Relaxed surfaces of MoW2Cl6 (Cmce)

Miller indices refer to the conventional cell with roughly a = 14.0 Å, b = 11.3 Å, c = 11.2 Å. A slab's termination, or an adsorbate's site, needn't be the most stable one. Unless it was free, the lattice is the bulk crystal's, which may come from another functional.

A (100) slab (48 Cl, 8 Mo and 16 W atoms), relaxed in r2SCAN+rVV10:
72
Lattice="11.2854 0 0 0 11.3007 0 0 0 30.2032" pbc="T T F"
Cl 5.643 0 7.382
Cl 0 5.65 7.382
Mo 5.643 0 9.737
Mo 0 5.65 9.737
Cl 3.301 0.891 9.863
Cl 6.533 2.341 9.862
Cl 0.891 3.309 9.862
Cl 8.944 4.76 9.863
Cl 2.342 6.541 9.863
Cl 10.395 7.992 9.862
Cl 4.752 8.959 9.862
Cl 7.984 10.41 9.863
W 7.308 0.748 11.604
Cl 9.65 1.641 11.561
W 4.894 1.665 11.604
Cl 4.007 4.009 11.561
W 10.537 3.985 11.604
W 1.665 4.902 11.604
W 9.62 6.399 11.604
W 0.748 7.316 11.604
Cl 7.278 7.291 11.561
W 6.391 9.636 11.604
Cl 1.636 9.66 11.561
W 3.978 10.553 11.604
Cl 3.303 0.893 13.349
Cl 6.537 2.34 13.345
Cl 0.895 3.311 13.345
Cl 8.946 4.757 13.349
Cl 2.339 6.544 13.349
Cl 10.391 7.99 13.345
Cl 4.748 8.961 13.345
Cl 7.982 10.407 13.349
Mo 5.643 0 13.465
Mo 0 5.65 13.465
Cl 0 0 14.347
Cl 5.643 5.65 14.347
Cl 5.643 0 15.856
Cl 0 5.65 15.856
Mo 0 0 16.738
Mo 5.643 5.65 16.738
Cl 8.946 0.893 16.854
Cl 0.895 2.34 16.858
Cl 6.537 3.311 16.858
Cl 3.303 4.757 16.854
Cl 7.982 6.544 16.854
Cl 4.748 7.99 16.858
Cl 10.391 8.961 16.858
Cl 2.339 10.407 16.854
W 1.665 0.748 18.6
Cl 4.007 1.641 18.642
W 10.537 1.665 18.599
W 4.894 3.985 18.599
Cl 9.65 4.009 18.642
W 7.308 4.902 18.6
W 3.978 6.399 18.6
Cl 1.636 7.291 18.642
W 6.391 7.316 18.599
W 0.748 9.636 18.599
Cl 7.278 9.66 18.642
W 9.62 10.553 18.6
Cl 8.944 0.891 20.341
Cl 0.891 2.341 20.341
Cl 6.533 3.309 20.341
Cl 3.301 4.76 20.341
Cl 7.984 6.541 20.341
Cl 4.752 7.992 20.341
Cl 10.395 8.959 20.341
Cl 2.342 10.41 20.341
Mo 0 0 20.466
Mo 5.643 5.65 20.466
Cl 0 0 22.821
Cl 5.643 5.65 22.821

A (311) slab (72 Cl, 12 Mo and 24 W atoms), relaxed in r2SCAN+rVV10:
108
Lattice="14.4243 0 0 4.4387 15.3416 0 0 0 30.1146" pbc="T T F"
Cl 3.061 3.346 7.352
Cl 5.173 11.125 7.358
Cl 14.697 5.238 8.403
Cl 16.219 11.056 8.442
Cl 14.831 1.735 9.007
Cl 11.786 3.436 9.104
Cl 18.199 13.875 9.098
Mo 1.943 3.667 9.411
Mo 4.097 11.397 9.426
Cl 3.389 5.63 10.039
Cl 4.272 8.96 9.978
W 13.864 3.713 10.189
Cl 15.222 8.189 10.179
W 16.433 12.659 10.301
Cl 3.51 2.127 10.645
Cl 6.258 11.792 10.634
W 15.42 5.712 10.724
W 16.641 10.136 10.728
W 1.123 2.12 11.35
Cl 9.706 1.128 11.401
Cl 13.045 5.709 11.447
Cl 11.998 9.166 11.394
W 4.278 13.083 11.412
Cl 14.646 11.442 11.472
Cl 5.799 14.983 11.844
W 2.664 4.115 11.876
W 4.507 10.545 11.868
Cl 13.174 2.197 12.058
Cl 16.65 14.264 12.163
Cl 6.34 1.2 12.426
Cl 9.161 10.979 12.427
Mo 14.603 4.166 12.656
Mo 16.814 11.822 12.711
Cl 6.181 9.003 12.918
Cl 8.377 4.058 12.958
Cl 4.918 4.502 12.953
Cl 9.315 7.468 12.971
Cl 17.094 9.358 13.039
Cl 16.158 6.094 13.067
Mo 8.593 1.607 13.456
Mo 10.837 9.41 13.451
Cl 1.86 2.605 13.681
Cl 4.654 12.204 13.702
W 6.48 2.971 14.16
W 8.331 9.418 14.171
Cl 12.244 11.358 14.152
Cl 13.152 14.553 14.165
Cl 9.616 13.857 14.292
Cl 10.72 2.071 14.697
Cl 13.46 4.477 14.748
Cl 12.389 7.874 14.675
W 6.661 0.472 14.782
W 9.843 11.419 14.78
Cl 15.681 12.071 14.787
W 8.734 3.421 15.332
Cl 4.153 7.163 15.328
W 9.991 7.815 15.335
Cl 4.675 1.821 15.418
Cl 7.445 11.36 15.439
Cl 6.374 14.757 15.367
Cl 10.217 5.377 15.823
Cl 6.682 4.681 15.949
W 11.503 9.816 15.943
W 8.915 0.921 15.954
Cl 7.59 7.876 15.963
Cl 13.535 1.287 16.433
Cl 15.18 7.03 16.413
Mo 6.802 2.286 16.659
Mo 8.997 9.824 16.663
Cl 18.1 13.14 17.048
Cl 17.164 9.876 17.076
Cl 10.519 11.766 17.143
Cl 13.652 10.231 17.197
Cl 14.916 14.732 17.162
Cl 11.457 15.176 17.156
Mo 3.02 7.412 17.404
Mo 5.231 15.068 17.458
Cl 9.055 2.693 17.689
Cl 10.673 8.255 17.687
Cl 3.184 4.97 17.952
Cl 2.221 1.696 18.056
W 15.326 8.689 18.246
W 17.169 15.119 18.238
Cl 14.035 4.251 18.27
Cl 5.188 7.792 18.643
Cl 5.689 2.765 18.714
W 15.556 6.151 18.702
Cl 7.836 10.068 18.72
Cl 6.789 13.525 18.668
W 14.272 1.773 18.765
W 3.193 9.098 19.386
W 4.413 13.522 19.39
Cl 11.885 1.765 19.47
Cl 13.576 7.442 19.481
W 3.401 6.575 19.814
W 1.531 0.18 19.926
Cl 4.612 11.045 19.935
Cl 15.562 10.274 20.137
Cl 16.445 13.604 20.075
Mo 13.453 0.226 20.704
Mo 15.737 7.837 20.689
Cl 3.609 0.457 21.01
Cl 1.635 5.359 21.017
Cl 14.988 2.157 21.107
Cl 3.615 8.178 21.672
Cl 5.136 13.996 21.712
Cl 12.334 0.547 22.763
Cl 14.661 8.109 22.756

A (201) slab (48 Cl, 8 Mo and 16 W atoms), relaxed in r2SCAN+rVV10:
72
Lattice="11.2854 0 0 -5.6427 13.2748 0 0 0 30.8684" pbc="T T F"
Cl 5.573 8.023 7.351
Cl 4.728 4.725 8.331
Cl 7.946 5.949 9.012
Mo 5.606 6.837 9.388
Cl 3.291 7.577 9.982
Cl 1.769 4.46 10.183
W 6.337 4.479 10.173
Cl 0.132 13.119 10.364
W 3.934 5.261 10.651
Cl 6.521 8.803 10.662
Cl 0.914 9.769 11.181
Cl 4.744 3.004 11.329
W 7.301 6.544 11.35
Cl -1.661 7.436 11.703
W 4.896 7.35 11.854
Cl -2.304 11.023 11.924
Cl 7.986 4.231 11.997
Mo 0.042 11.808 12.353
Mo 5.648 4.966 12.611
Cl 3.332 5.814 13.011
W -0.752 9.398 12.987
Cl 4.001 9.392 13.011
Cl 2.381 12.459 12.984
Cl -0.094 4.631 13.419
W 1.666 10.135 13.522
Cl 4.801 0.433 13.736
Cl 6.567 7.041 13.667
Cl 0.861 7.867 14.094
Cl 10.364 1.297 14.23
W -1.658 11.434 14.293
Cl 5.665 3.752 14.67
Cl -3.992 12.265 14.698
Cl -2.374 9.121 14.845
W 0.758 12.163 14.839
Cl 2.315 2.55 14.98
Mo -0.033 3.327 15.404
Mo -0.033 9.76 15.464
Cl 2.315 10.536 15.889
W 0.758 0.924 16.029
Cl 8.912 3.966 16.023
Cl 7.294 0.821 16.17
Cl 5.665 9.335 16.198
W 9.627 1.653 16.576
Cl -0.921 11.79 16.639
Cl 0.861 5.22 16.775
Cl 4.801 12.653 17.133
Cl 6.567 6.046 17.202
W 1.666 2.951 17.346
Cl -0.094 8.456 17.45
Cl 2.381 0.627 17.884
W -0.752 3.689 17.882
Cl 4.001 3.694 17.858
Cl 3.332 7.273 17.858
Mo 5.648 8.121 18.257
Mo 0.042 1.279 18.515
Cl 8.982 2.064 18.944
Cl -3.299 8.856 18.871
W 4.896 5.736 19.014
Cl -1.661 5.651 19.166
W 7.301 6.543 19.518
Cl 4.744 10.083 19.539
Cl 0.914 3.317 19.688
Cl 6.521 4.284 20.206
W 3.934 7.826 20.218
Cl -5.511 13.242 20.504
Cl 1.769 8.627 20.686
W 6.337 8.607 20.695
Cl 3.291 5.51 20.886
Mo 5.606 6.25 21.48
Cl 7.946 7.137 21.857
Cl 4.728 8.362 22.537
Cl 5.573 5.064 23.517
